Relaxed surfaces of V2Li3Sb4 (P63/mmc)

Miller indices refer to the conventional cell with roughly a = 8.6 Å, c = 5.4 Å. A slab's termination, or an adsorbate's site, needn't be the most stable one. Unless it was free, the lattice is the bulk crystal's, which may come from another functional.

A (10-10) slab (12 Li, 16 Sb and 8 V atoms, net moment 3.9 μB), relaxed in PBEsol:
36
Lattice="5.3725 0 0 0 8.576 0 0 0 29.4141" pbc="T T F"
Li 2.647 4.288 7.261
Sb 1.257 2.128 8.364
Sb 1.257 6.448 8.364
Sb 3.894 0 9.511
Sb 3.986 4.288 9.742
V 1.195 0 9.758
V 1.28 4.288 9.768
Li 2.609 2.174 10.982
Li 5.288 2.181 10.989
Li 2.609 6.402 10.982
Li 5.288 6.395 10.989
V 3.951 0 12.178
Sb 1.26 0 12.36
Sb 1.276 4.288 12.386
Sb 3.948 2.298 13.51
Sb 3.948 6.278 13.51
Li 2.605 0 14.706
Li 5.291 0 14.708
V 2.611 4.288 14.712
V 5.297 4.288 14.702
Sb 1.262 2.298 15.904
Sb 1.262 6.278 15.904
Sb 3.963 4.288 17.028
Sb 3.947 0 17.055
V 1.265 0 17.236
Li 2.602 2.181 18.425
Li 5.295 2.174 18.432
Li 2.602 6.395 18.425
Li 5.295 6.402 18.432
V 3.966 4.288 19.646
V 3.881 0 19.657
Sb 1.3 4.288 19.672
Sb 1.208 0 19.903
Sb 3.944 2.128 21.05
Sb 3.944 6.448 21.05
Li 5.333 4.288 22.153

A (10-10) slab (12 Li, 16 Sb and 8 V atoms, net moment 4.9 μB), relaxed in PBEsol with the first 16 atoms held:
36
Lattice="5.3725 0 0 0 8.576 0 0 0 29.2475" pbc="T T F"
Sb 4.029 4.288 11.898
V 1.343 0 12.065
Sb 4.029 0 12.065
Li 0 2.144 13.303
Li 2.686 2.144 13.303
Li 0 6.432 13.303
Li 2.686 6.432 13.303
Sb 1.343 4.288 14.54
V 4.029 4.288 14.54
Sb 1.343 0 14.707
Sb 4.029 2 15.862
Sb 4.029 6.576 15.862
V 0 0 17.016
V 2.686 0 17.016
Li 0 4.288 17.016
Li 2.686 4.288 17.016
Sb 1.343 4.288 7.36
Sb 4.029 2.332 8.527
Sb 4.029 6.244 8.527
Li 2.729 0 9.48
Li 5.329 0 9.48
V 0.035 4.288 9.634
V 2.651 4.288 9.634
Sb 1.343 2.255 10.74
Sb 1.343 6.321 10.74
Sb 1.343 1.992 18.173
Sb 1.343 6.584 18.173
Sb 4.029 0 19.335
V 1.343 4.288 19.381
Sb 4.029 4.288 19.727
Li 0.037 2.071 20.728
Li 2.65 2.071 20.728
Li 0.037 6.505 20.728
Li 2.65 6.505 20.728
V 4.029 0 21.948
Sb 1.343 0 22.23

A (11-20) slab (18 Li, 24 Sb and 12 V atoms, net moment 6.3 μB), relaxed in PBEsol:
54
Lattice="5.3725 0 0 0 14.8541 0 0 0 27.424" pbc="T T F"
Li 2.684 3.966 7.22
Li 5.37 10.889 7.22
Sb 4.137 6.278 7.528
Sb 1.451 8.576 7.528
Sb 4.023 2.414 9.132
Sb 1.337 12.44 9.132
Li 5.363 0.004 9.448
Sb 1.277 5.128 9.391
Sb 3.963 9.726 9.391
Li 2.676 14.85 9.448
V 1.339 2.534 9.456
V 2.694 7.403 9.467
V 0.008 7.451 9.467
V 4.026 12.32 9.456
Li 2.706 3.704 11.509
Li 5.344 3.687 11.523
Sb 4.03 6.286 11.463
Sb 1.344 8.568 11.463
Li 0.019 11.15 11.509
Li 2.658 11.168 11.523
Sb 1.337 1.163 11.7
Sb 4.024 13.691 11.7
V 2.674 0.001 13.712
V 5.36 -0.001 13.712
Sb 4.021 2.297 13.712
Sb 1.346 4.924 13.712
V 4.034 4.922 13.712
Li 0 7.425 13.712
Li 2.686 7.429 13.712
V 1.348 9.932 13.712
Sb 4.032 9.93 13.712
Sb 1.335 12.557 13.712
Sb 1.337 1.163 15.724
Sb 4.024 13.691 15.724
Li 2.706 3.704 15.915
Li 5.344 3.687 15.901
Li 0.019 11.15 15.915
Li 2.658 11.168 15.901
Sb 4.03 6.286 15.961
Sb 1.344 8.568 15.961
Li 5.363 0.004 17.976
V 1.339 2.534 17.969
Sb 1.277 5.128 18.033
V 2.694 7.403 17.957
V 0.008 7.451 17.957
Sb 3.963 9.726 18.033
V 4.026 12.32 17.969
Li 2.676 14.85 17.976
Sb 4.023 2.414 18.292
Sb 1.337 12.44 18.292
Sb 4.137 6.278 19.896
Sb 1.451 8.576 19.896
Li 2.684 3.966 20.204
Li 5.37 10.889 20.204

A (21-30) slab (24 Li, 32 Sb and 16 V atoms, net moment 11.7 μB), relaxed in PBEsol:
72
Lattice="5.3725 0 0 0 22.69 0 0 0 25.7886" pbc="T T F"
Li 5.371 11.14 7.231
Sb 3.992 17.831 7.994
Sb 1.305 20.59 8.055
Sb 1.336 8.93 8.181
V 1.306 17.974 8.277
Li 2.656 4.236 8.518
Li 5.337 4.198 8.5
Sb 4.042 6.626 8.488
Sb 1.304 1.631 8.628
Li 2.656 15.429 8.651
Li 5.327 15.435 8.668
Sb 1.31 12.995 8.871
V 3.988 1.717 9.016
V 3.998 12.927 9.19
Sb 3.994 21.684 9.274
Sb 3.949 10.357 9.595
Li 2.679 19.347 10.145
Li 5.307 19.346 10.147
V 2.739 8.09 10.231
V 5.251 8.107 10.247
Sb 1.3 5.832 10.47
Sb 1.308 16.931 10.687
V 1.305 3.244 10.835
Sb 3.991 3.406 10.968
Sb 3.992 14.702 11.12
Li 5.347 0.75 11.277
Li 2.637 0.751 11.281
Li 2.622 12.135 11.431
Li 5.362 12.119 11.423
Sb 1.304 9.552 11.976
Sb 1.308 21.05 11.953
V 3.995 21.017 11.969
Sb 3.989 7.447 12.495
Sb 3.991 18.47 12.499
Li 2.649 4.86 12.896
Li 5.335 4.864 12.892
V 2.647 16.208 12.896
V 5.333 16.207 12.893
Sb 1.303 2.277 13.294
Sb 1.304 13.945 13.29
Sb 3.99 0.172 13.813
V 1.309 11.397 13.819
Sb 3.995 11.365 13.835
Li 2.675 20.295 14.365
Li 5.308 20.279 14.358
Li 2.66 8.975 14.512
Li 5.323 8.973 14.508
Sb 1.306 17.712 14.668
Sb 1.304 6.318 14.821
V 3.991 6.48 14.953
Sb 3.994 15.483 15.102
Sb 3.986 3.892 15.318
V 2.565 1.617 15.542
V 0.053 1.635 15.557
Li 2.621 13.068 15.642
Li 5.365 13.067 15.643
Sb 1.263 22.057 16.193
Sb 1.308 10.73 16.515
V 1.312 19.487 16.599
V 1.302 8.007 16.773
Sb 3.996 19.419 16.918
Li 2.641 16.979 17.12
Li 5.342 16.985 17.138
Sb 3.991 8.093 17.16
Sb 1.356 3.099 17.3
Li 2.651 5.526 17.289
Li 5.342 5.488 17.271
V 3.993 14.44 17.511
Sb 4.022 0.794 17.607
Sb 3.992 11.824 17.733
Sb 1.306 14.583 17.795
Li 2.684 21.274 18.558

A (10-11) slab (18 Li, 24 Sb and 12 V atoms, net moment 2.9 μB), relaxed in PBEsol with the first 18 atoms held:
54
Lattice="8.576 0 0 4.288 9.1665 0 0 0 26.2168" pbc="T T F"
Sb 4.288 9.091 11.633
Sb 8.576 8.956 11.731
Li 2.144 1.714 11.996
Li 6.432 1.714 11.996
Li 4.288 6.298 11.996
V 8.576 6.298 11.996
Sb 8.576 3.64 12.261
Sb 4.288 3.505 12.359
V 8.576 1.499 13.81
Sb 6.576 6.149 13.761
Sb 10.576 6.149 13.761
Li 2.144 3.289 14.172
Li 6.432 3.289 14.172
Li 4.288 7.872 14.172
V 8.576 7.872 14.172
V 4.288 5.079 14.535
Sb 2.288 0.428 14.584
Sb 6.288 0.428 14.584
Sb 8.576 5.573 7.198
Li 4.288 3.138 7.339
Sb 4.288 5.899 7.379
Li 6.618 7.638 7.394
Li 10.534 7.638 7.394
V 8.576 3.132 7.839
Sb 8.576 0.525 8.011
Sb 4.288 0.424 8.08
Sb 2.04 2.941 9.378
Sb 6.536 2.941 9.378
V 4.288 7.458 9.373
Li 2.168 0.064 9.808
Li 6.408 0.064 9.808
V 8.576 4.644 9.754
Li 4.288 4.679 9.819
V 4.288 1.901 10.194
Sb 6.589 6.391 10.187
Sb 10.563 6.391 10.187
Sb 8.576 3.045 15.916
Sb 4.288 2.969 16.039
Li 6.454 4.925 16.315
Li 10.698 4.925 16.315
Li 8.576 0.302 16.388
V 4.288 0.38 16.474
Sb 8.576 6.829 16.703
Sb 4.288 6.547 16.779
V 8.576 4.502 17.946
Sb 2.284 0.212 18.352
Sb 6.292 0.212 18.352
V 4.288 1.959 18.424
Li 6.568 6.501 18.731
Li 10.584 6.501 18.731
V 4.288 8.221 18.651
Li 8.576 1.9 18.823
Sb 2.236 3.64 18.836
Sb 6.34 3.64 18.836

A (10-12) slab (30 Li, 40 Sb and 20 V atoms, net moment 6 μB), relaxed in PBEsol:
90
Lattice="8.576 0 0 0 15.7958 0 0 0 27.1905" pbc="T T F"
Li 2.082 4.499 7.143
Li 6.551 12.234 7.197
Sb 2.048 15.141 7.847
Sb 6.561 15.051 7.787
Sb 4.175 6.194 8.089
Li 4.38 1.031 8.172
Sb 0.134 6.053 8.225
Li 0.034 8.882 8.296
V 4.286 14.022 8.33
V 8.556 0.825 8.64
V 4.294 8.794 8.728
Sb 4.262 11.385 8.661
Sb 8.484 11.558 9.029
Sb 2.035 2.475 9.173
Sb 6.585 2.569 9.22
V 4.291 3.821 9.162
Li 6.418 5.412 9.643
Li 2.161 12.986 9.7
Li 6.35 13.053 9.841
Li 2.116 5.256 9.889
Sb 2.25 8.147 10.144
Sb 6.365 8.251 10.132
V 8.569 6.908 10.621
Sb 8.563 14.919 10.605
Sb 4.276 14.813 10.71
V 8.572 1.781 10.934
Li 4.288 1.804 10.987
Li 0.039 9.691 11.043
V 4.278 9.725 10.98
Sb 8.526 4.44 11.539
V 8.572 12.446 11.462
Sb 4.302 4.611 11.563
Sb 2.282 11.217 11.935
Sb 6.299 11.198 11.957
Li 6.431 6.271 12.302
Li 2.113 6.243 12.356
Li 2.123 14.071 12.35
Li 6.449 14.081 12.383
Sb 1.974 1.175 12.699
Sb 6.601 1.166 12.687
Sb 4.29 8.035 13.099
V 4.285 15.727 13.147
Sb 8.571 7.864 13.173
V 0.001 2.741 13.595
Li 4.292 2.741 13.595
Li 0.023 10.639 13.595
V 4.274 10.639 13.595
V 4.285 5.551 14.043
Sb 8.571 13.414 14.017
Sb 4.29 13.243 14.092
Sb 1.974 4.307 14.492
Sb 6.601 4.316 14.503
Li 2.123 7.207 14.84
Li 6.449 7.197 14.807
Li 2.113 15.035 14.835
Li 6.431 15.007 14.889
Sb 6.299 10.079 15.233
Sb 2.282 10.06 15.255
Sb 4.302 0.871 15.628
Sb 8.526 1.042 15.652
V 8.572 8.831 15.728
Li 0.039 11.586 16.147
Li 4.288 3.678 16.204
V 4.278 11.553 16.211
V 8.572 3.701 16.257
Sb 4.276 6.465 16.48
Sb 8.563 6.359 16.585
V 8.569 14.37 16.569
Sb 2.25 13.13 17.047
Sb 6.365 13.027 17.059
Li 2.116 0.226 17.301
Li 6.35 8.225 17.35
Li 6.418 0.069 17.547
Li 2.161 8.292 17.49
V 4.291 1.661 18.029
Sb 6.585 2.913 17.97
Sb 2.035 3.007 18.018
Sb 8.484 9.719 18.162
Sb 4.262 9.892 18.529
V 4.294 12.484 18.463
V 8.556 4.657 18.551
V 4.286 7.256 18.86
Li 0.034 12.396 18.895
Li 4.38 4.451 19.018
Sb 0.134 15.224 18.965
Sb 4.175 15.083 19.102
Sb 2.048 6.137 19.344
Sb 6.561 6.226 19.403
Li 2.082 0.983 20.047
Li 6.551 9.044 19.993
